Relaxed structures: Tl2SeCl2Br4

Films of Tl2SeCl2Br4 with (101) faces were cut to different thicknesses. Each has the bulk's composition, and bare surfaces. The in-plane lattice was held at the bulk's, and all atoms relaxed.

The (101) surface of Tl2SeCl2Br4 (I4/m), 5.8 Å film, relaxed in PBEsol (VASP):
9
Lattice="7.0833 -0.0022 0 -3.4068 6.2102 0 0 0 16.0356" pbc="T T F"
Br 3.506 0.07 6.548
Br 5.11 3.316 6.468
Cl 1.601 3.017 6.665
Tl 6.945 0.177 7.028
Se 3.404 2.177 8.018
Tl -0.137 4.176 9.008
Cl 5.207 1.337 9.371
Br 3.303 4.283 9.487
Br 1.698 1.037 9.568

The (101) surface of Tl2SeCl2Br4 (I4/m), 11.6 Å film, relaxed in PBEsol (VASP):
18
Lattice="7.0833 -0.0022 0 -3.4068 6.2102 0 0 0 21.8517" pbc="T T F"
Br 5.138 3.303 6.449
Br 3.554 0.009 6.557
Cl 1.615 2.961 6.67
Tl 6.987 0.159 7.026
Se 3.444 2.138 7.943
Cl 5.267 1.326 9.333
Tl -0.117 4.144 9.306
Br 3.328 4.231 9.475
Br 1.78 0.992 9.579
Br 1.35 5.54 12.273
Br -0.199 2.301 12.377
Tl 3.246 2.388 12.545
Cl -2.138 5.206 12.518
Se -0.315 4.394 13.909
Tl 6.633 0.161 14.826
Cl 1.514 3.571 15.182
Br 2.982 0.313 15.294
Br 5.075 3.227 15.402

The (101) surface of Tl2SeCl2Br4 (I4/m), 17.4 Å film, relaxed in PBEsol (VASP):
27
Lattice="7.0833 -0.0022 0 -3.4068 6.2102 0 0 0 27.6679" pbc="T T F"
Br 3.311 0.156 6.426
Br -1.665 3.14 6.554
Cl 1.899 3.394 6.673
Tl 6.949 0.018 7.015
Se 3.51 2.186 7.932
Cl 5.105 0.977 9.313
Tl 0.04 4.336 9.33
Br 1.627 1.257 9.466
Br 3.704 4.19 9.582
Br -0.497 2.389 12.203
Br 1.601 5.335 12.382
Tl 3.167 2.218 12.489
Cl -1.898 5.605 12.582
Se -0.275 4.355 13.834
Cl 1.349 3.105 15.086
Tl 6.773 0.28 15.179
Br 4.933 3.373 15.286
Br 3.354 0.111 15.465
Br 2.83 4.518 18.085
Br 1.23 1.244 18.201
Tl -0.589 4.374 18.338
Cl 4.835 1.522 18.355
Se 6.43 0.312 19.736
Tl 2.992 2.48 20.653
Cl -2.449 5.316 20.995
Br 1.115 5.571 21.114
Br -0.454 2.345 21.242
